Relaxed surfaces of ScNiSi3 (Cmmm)

Miller indices refer to the conventional cell with roughly a = 3.8 Å, b = 20.4 Å, c = 3.8 Å. A slab's termination, or an adsorbate's site, needn't be the most stable one. Unless it was free, the lattice is the bulk crystal's, which may come from another functional.

A (001) slab with Si12 beyond the crystal's formula (Ni12Sc12Si48), relaxed in r2SCAN:
72
Lattice="7.6804 0 0 -1.9201 10.291 0 0 0 26.3493" pbc="T T F"
Si 3.852 2.239 6.94
Si 5.749 8.052 6.94
Si 0.027 4.489 7.415
Si 3.816 4.528 7.355
Si 1.893 5.802 7.415
Si 5.785 5.763 7.355
Si 1.823 1.181 7.479
Si 5.861 1.17 7.471
Si 0.098 9.11 7.479
Si 3.74 9.121 7.471
Ni -0.007 2.353 7.64
Ni 1.927 7.938 7.64
Si 3.832 1.19 9.24
Si 5.768 9.101 9.24
Si -0.007 1.157 9.429
Sc 1.907 3.503 9.405
Sc 5.767 3.497 9.42
Sc 0.013 6.788 9.405
Sc 3.833 6.794 9.42
Si 1.928 9.134 9.429
Ni 3.839 2.296 11.174
Ni 5.762 7.995 11.174
Si 1.91 1.173 11.327
Si 5.766 1.173 11.33
Ni -0.001 2.317 11.312
Si -0.006 4.503 11.289
Si 3.845 4.491 11.269
Si 1.926 5.788 11.289
Si 5.756 5.8 11.269
Ni 1.921 7.974 11.312
Si 0.01 9.118 11.327
Si 3.834 9.118 11.33
Si 3.837 1.178 13.131
Si 5.764 9.113 13.131
Si -0.003 1.178 13.218
Sc 1.919 3.488 13.173
Sc 5.759 3.488 13.176
Sc 0.001 6.803 13.173
Sc 3.841 6.803 13.176
Si 1.923 9.113 13.218
Si 1.926 1.173 15.02
Si 5.75 1.173 15.022
Ni 3.839 2.317 15.037
Ni 5.761 7.974 15.037
Si -0.006 9.118 15.02
Si 3.85 9.118 15.022
Si 0.005 4.491 15.081
Si 3.834 4.503 15.061
Si 1.915 5.8 15.081
Si 5.766 5.788 15.061
Ni -0.002 2.296 15.175
Ni 1.922 7.995 15.175
Si 3.833 1.157 16.92
Sc 1.927 3.497 16.929
Sc 5.747 3.503 16.944
Sc -0.007 6.794 16.929
Sc 3.853 6.788 16.944
Si 5.768 9.134 16.92
Si -0.008 1.19 17.11
Si 1.928 9.101 17.11
Ni 3.833 2.353 18.709
Ni 5.767 7.938 18.709
Si 2.021 1.17 18.879
Si 5.663 1.181 18.871
Si 3.867 4.489 18.935
Si 5.734 5.802 18.935
Si -0.101 9.121 18.879
Si 3.938 9.11 18.871
Si -0.025 4.528 18.994
Si 1.945 5.763 18.994
Si 0.012 2.239 19.409
Si 1.909 8.052 19.409

A (001) slab with Si12 beyond the crystal's formula (Ni12Sc12Si48), relaxed in r2SCAN:
72
Lattice="7.6804 0 0 -1.9201 10.291 0 0 0 26.3493" pbc="T T F"
Si -0.018 2.256 6.962
Si 5.779 8.035 6.962
Si 2.003 1.202 7.449
Si 5.677 1.159 7.45
Si 0.028 4.538 7.375
Si 3.81 4.482 7.422
Si 1.95 5.809 7.422
Si 5.733 5.753 7.375
Si 0.084 9.132 7.45
Si 3.757 9.089 7.449
Ni 3.855 2.337 7.61
Ni 1.906 7.954 7.61
Si 0.001 1.185 9.243
Si 5.759 9.107 9.243
Si 3.837 1.162 9.415
Sc 1.931 3.5 9.409
Sc 5.755 3.486 9.42
Sc 0.006 6.805 9.42
Sc 3.829 6.791 9.409
Si 1.923 9.129 9.415
Ni -0.002 2.285 11.196
Ni 5.762 8.006 11.196
Si 1.93 1.176 11.324
Si 5.751 1.169 11.339
Ni 3.844 2.325 11.281
Si -0.007 4.483 11.276
Si 3.848 4.509 11.281
Si 1.912 5.782 11.281
Si 5.768 5.808 11.276
Ni 1.916 7.966 11.281
Si 0.009 9.122 11.339
Si 3.83 9.115 11.324
Si -0.006 1.187 13.175
Si 3.838 1.172 13.175
Sc 1.918 3.483 13.175
Sc 5.761 3.492 13.175
Sc -0.001 6.799 13.175
Sc 3.843 6.808 13.175
Si 1.922 9.119 13.175
Si 5.767 9.104 13.175
Si 1.93 1.176 15.025
Si 5.751 1.169 15.011
Si 0.009 9.122 15.011
Si 3.83 9.115 15.025
Ni 3.844 2.325 15.068
Si -0.007 4.483 15.073
Si 3.848 4.509 15.068
Si 1.912 5.782 15.068
Si 5.768 5.808 15.073
Ni 1.916 7.966 15.068
Ni -0.002 2.285 15.154
Ni 5.762 8.006 15.154
Si 3.837 1.162 16.934
Sc 1.931 3.5 16.94
Sc 5.755 3.486 16.929
Sc 0.006 6.805 16.929
Sc 3.829 6.791 16.94
Si 1.923 9.129 16.934
Si 0.001 1.185 17.106
Si 5.759 9.107 17.106
Ni 3.855 2.337 18.739
Ni 1.906 7.954 18.739
Si 2.003 1.202 18.9
Si 5.677 1.159 18.899
Si 3.81 4.482 18.928
Si 1.95 5.809 18.928
Si 0.084 9.132 18.899
Si 3.757 9.089 18.9
Si 0.028 4.538 18.974
Si 5.733 5.753 18.974
Si -0.018 2.256 19.387
Si 5.779 8.035 19.387

A (001) slab with Sc2Si20 beyond the crystal's formula (Ni10Sc12Si50), relaxed in r2SCAN:
72
Lattice="7.6804 0 0 -1.9201 10.291 0 0 0 26.3493" pbc="T T F"
Si 1.939 7.992 6.545
Si 3.829 2.243 6.922
Si 5.74 8.024 6.86
Si 0.016 4.499 7.334
Si 1.804 1.181 7.385
Si 5.858 1.2 7.405
Si 3.829 4.544 7.362
Si 1.899 5.817 7.419
Si 5.787 5.776 7.397
Ni -0.002 2.36 7.597
Si 0.076 9.106 7.608
Si 3.759 9.137 7.626
Si 3.851 1.193 9.237
Si 5.755 9.117 9.348
Si 0.009 1.177 9.404
Sc 1.905 3.493 9.422
Sc 5.78 3.497 9.421
Sc 0.001 6.829 9.394
Sc 3.832 6.849 9.41
Si 1.905 9.108 9.356
Ni 3.837 2.296 11.179
Ni 1.922 7.991 11.234
Ni 5.763 7.982 11.207
Si 1.91 1.169 11.287
Si 5.767 1.172 11.289
Ni -0.002 2.323 11.299
Si 0.003 4.514 11.271
Si 3.837 4.491 11.272
Si 1.928 5.796 11.299
Si 5.751 5.789 11.28
Si 0 9.125 11.424
Si 3.841 9.126 11.423
Si 3.848 1.189 13.142
Si 0.005 1.179 13.191
Sc 1.922 3.498 13.177
Sc 5.76 3.501 13.179
Sc 0 6.79 13.17
Sc 3.839 6.793 13.172
Si 1.913 9.102 13.207
Si 5.755 9.112 13.158
Si 1.919 1.165 14.926
Si 5.76 1.166 14.925
Ni -0.002 2.309 15.143
Ni 3.839 2.3 15.115
Si 0.01 4.502 15.069
Si 3.832 4.495 15.05
Si 1.923 5.8 15.077
Si 5.758 5.777 15.078
Ni 5.763 7.968 15.05
Si -0.007 9.119 15.06
Si 3.85 9.122 15.062
Ni 1.923 7.995 15.17
Sc 1.928 3.442 16.94
Sc -0.019 6.794 16.929
Sc 3.855 6.798 16.927
Si 5.751 9.114 16.945
Si 0.006 1.174 17.001
Si 3.856 1.183 16.993
Sc 5.76 3.462 16.956
Si 1.91 9.098 17.112
Si 2.001 1.154 18.724
Si 5.684 1.185 18.742
Ni 5.762 7.931 18.753
Si 3.862 4.474 18.93
Si -0.097 9.091 18.944
Si -0.027 4.515 18.952
Si 1.931 5.747 18.987
Si 5.745 5.792 19.015
Si 3.956 9.11 18.964
Si 1.931 8.048 19.427
Si 0.02 2.267 19.49
Si 3.821 2.299 19.804

A (001) slab with Ni2Si10 beyond the crystal's formula (Ni14Sc12Si46), relaxed in r2SCAN:
72
Lattice="7.6804 0 0 -1.9201 10.291 0 0 0 26.3493" pbc="T T F"
Si 5.759 8.061 7.002
Si 0.028 4.542 7.339
Si 5.759 5.781 7.334
Si 1.908 1.263 7.405
Si 5.77 1.252 7.421
Si 3.814 4.533 7.354
Si 1.922 5.847 7.423
Ni -0.008 2.368 7.515
Ni 3.846 2.352 7.501
Ni 1.914 7.995 7.637
Si 0.061 9.177 7.553
Si 3.775 9.167 7.554
Si 0.002 1.181 9.319
Si 3.837 1.192 9.317
Sc 1.919 3.534 9.341
Si 5.758 9.124 9.268
Sc 5.76 3.527 9.354
Sc 0.004 6.814 9.397
Sc 3.838 6.812 9.399
Si 1.923 9.165 9.437
Si 1.92 1.187 11.195
Si 5.76 1.183 11.197
Ni 5.76 7.995 11.188
Ni -0.002 2.308 11.284
Ni 3.842 2.317 11.259
Si -0.003 4.496 11.255
Si 3.843 4.504 11.258
Si 1.919 5.793 11.284
Si 5.762 5.806 11.27
Ni 1.919 7.974 11.282
Si 0.003 9.121 11.378
Si 3.836 9.119 11.377
Si 0 1.177 13.197
Si 3.84 1.17 13.157
Sc 1.922 3.479 13.155
Sc 5.758 3.483 13.155
Sc 0.002 6.808 13.194
Sc 3.838 6.812 13.195
Si 1.921 9.121 13.192
Si 5.76 9.114 13.153
Si 1.924 1.172 14.972
Si 5.757 1.17 14.971
Ni 3.841 2.318 15.067
Si -0.002 4.485 15.08
Si 3.842 4.498 15.065
Si 1.917 5.787 15.091
Si 5.763 5.795 15.094
Ni 1.919 7.974 15.09
Ni 5.762 7.983 15.065
Ni 0 2.296 15.161
Si 0 9.108 15.152
Si 3.841 9.104 15.154
Si 3.837 1.126 16.912
Sc 1.922 3.479 16.951
Sc 5.757 3.477 16.952
Sc 0 6.764 16.996
Sc 3.841 6.757 17.008
Si 1.923 9.099 17.032
Si 5.758 9.11 17.031
Si 0.002 1.167 17.081
Ni 3.846 2.296 18.712
Si 1.985 1.124 18.796
Si 5.699 1.114 18.796
Ni 1.914 7.939 18.849
Ni 5.768 7.923 18.834
Si 3.838 4.444 18.926
Si -0.01 9.039 18.929
Si 3.852 9.028 18.944
Si 0.001 4.51 19.015
Si 5.732 5.749 19.01
Si 1.947 5.759 18.995
Si 0.001 2.23 19.347

A (001) slab with Ni4Si10 beyond the crystal's formula (Ni12Sc8Si34), relaxed in r2SCAN:
54
Lattice="7.6804 0 0 -1.9201 10.291 0 0 0 26.3493" pbc="T T F"
Si 3.84 0 8.397
Si 3.807 4.415 9.193
Si 1.953 5.876 9.193
Ni 3.824 2.131 9.272
Si 0.035 4.554 9.286
Si 5.725 5.737 9.286
Ni 1.936 8.16 9.271
Si 1.809 1.179 9.354
Si 5.864 1.21 9.354
Si -0.104 9.081 9.355
Si 3.952 9.112 9.354
Ni 0.01 2.385 9.499
Ni 5.751 7.906 9.499
Sc 1.938 3.504 11.233
Sc 5.744 3.488 11.242
Sc 0.017 6.803 11.242
Sc 3.822 6.787 11.232
Si -0.006 1.159 11.297
Si 3.846 1.167 11.259
Si 1.914 9.124 11.258
Si 5.766 9.133 11.297
Si 1.915 1.184 13.175
Si 5.765 1.181 13.174
Ni 0.002 2.332 13.175
Ni 3.838 2.315 13.175
Si -0.001 4.507 13.174
Si 3.842 4.491 13.175
Si 1.919 5.8 13.175
Si 5.761 5.784 13.175
Ni 1.922 7.976 13.174
Ni 5.758 7.959 13.175
Si -0.004 9.11 13.175
Si 3.845 9.107 13.175
Si -0.006 1.158 15.052
Si 3.847 1.167 15.091
Sc 1.938 3.504 15.117
Sc 5.744 3.488 15.107
Sc 0.017 6.803 15.107
Sc 3.822 6.787 15.117
Si 1.914 9.124 15.091
Si 5.767 9.133 15.052
Ni 0.01 2.385 16.85
Ni 5.75 7.906 16.851
Si 1.808 1.179 16.995
Si 5.864 1.21 16.994
Si -0.104 9.081 16.995
Si 3.952 9.112 16.995
Ni 3.824 2.131 17.078
Si 0.035 4.554 17.063
Si 5.725 5.737 17.063
Ni 1.936 8.16 17.078
Si 3.807 4.415 17.157
Si 1.953 5.876 17.157
Si 3.84 0 17.953

A (001) slab with Ni2Si10 beyond the crystal's formula (Ni14Sc12Si46), relaxed in r2SCAN:
72
Lattice="3.8402 0 0 0 20.582 0 0 0 26.3493" pbc="T T F"
Si 0 18.343 7.028
Si 1.92 1.295 7.28
Si 0 4.517 7.275
Si 1.92 5.818 7.322
Si 1.92 14.84 7.305
Si 0 11.561 7.447
Ni 0 2.34 7.47
Ni 1.92 8.014 7.496
Si 0 9.156 7.503
Si 0 16.09 7.451
Ni 1.92 12.682 7.557
Si 1.92 19.54 7.683
Si 0 1.167 9.265
Sc 1.92 3.515 9.289
Sc 0 6.813 9.305
Si 1.92 9.174 9.326
Si 1.92 11.493 9.365
Sc 0 13.83 9.419
Si 0 19.396 9.399
Sc 1.92 17.111 9.463
Si 1.92 1.169 11.139
Ni 0 2.297 11.23
Si 0 4.491 11.196
Si 1.92 5.801 11.214
Ni 1.92 7.99 11.228
Si 0 9.12 11.271
Si 0 11.489 11.275
Ni 1.92 12.621 11.303
Si 1.92 14.8 11.317
Si 0 16.088 11.348
Ni 0 18.27 11.259
Si 1.92 19.412 11.445
Si 0 1.175 13.139
Sc 1.92 3.478 13.112
Sc 0 6.798 13.136
Si 1.92 9.119 13.152
Si 1.92 11.463 13.198
Sc 0 13.784 13.213
Sc 1.92 17.104 13.237
Si 0 19.407 13.211
Si 1.92 1.17 14.904
Si 0 4.494 15.002
Si 1.92 5.782 15.033
Ni 1.92 7.961 15.046
Ni 0 2.312 15.09
Si 0 9.094 15.075
Si 0 11.462 15.078
Ni 1.92 12.592 15.121
Si 1.92 14.781 15.135
Ni 0 18.285 15.119
Si 0 16.091 15.153
Si 1.92 19.413 15.21
Si 0 1.186 16.95
Sc 1.92 3.471 16.886
Sc 0 6.752 16.931
Si 1.92 9.089 16.985
Si 1.92 11.408 17.023
Sc 0 13.769 17.045
Sc 1.92 17.067 17.06
Si 0 19.415 17.085
Si 1.92 1.042 18.667
Ni 1.92 7.9 18.792
Si 0 11.426 18.847
Si 0 4.492 18.898
Si 0 9.021 18.902
Ni 1.92 12.568 18.853
Ni 0 18.242 18.879
Si 1.92 5.742 19.044
Si 1.92 14.764 19.027
Si 0 16.065 19.074
Si 1.92 19.287 19.07
Si 0 2.239 19.321
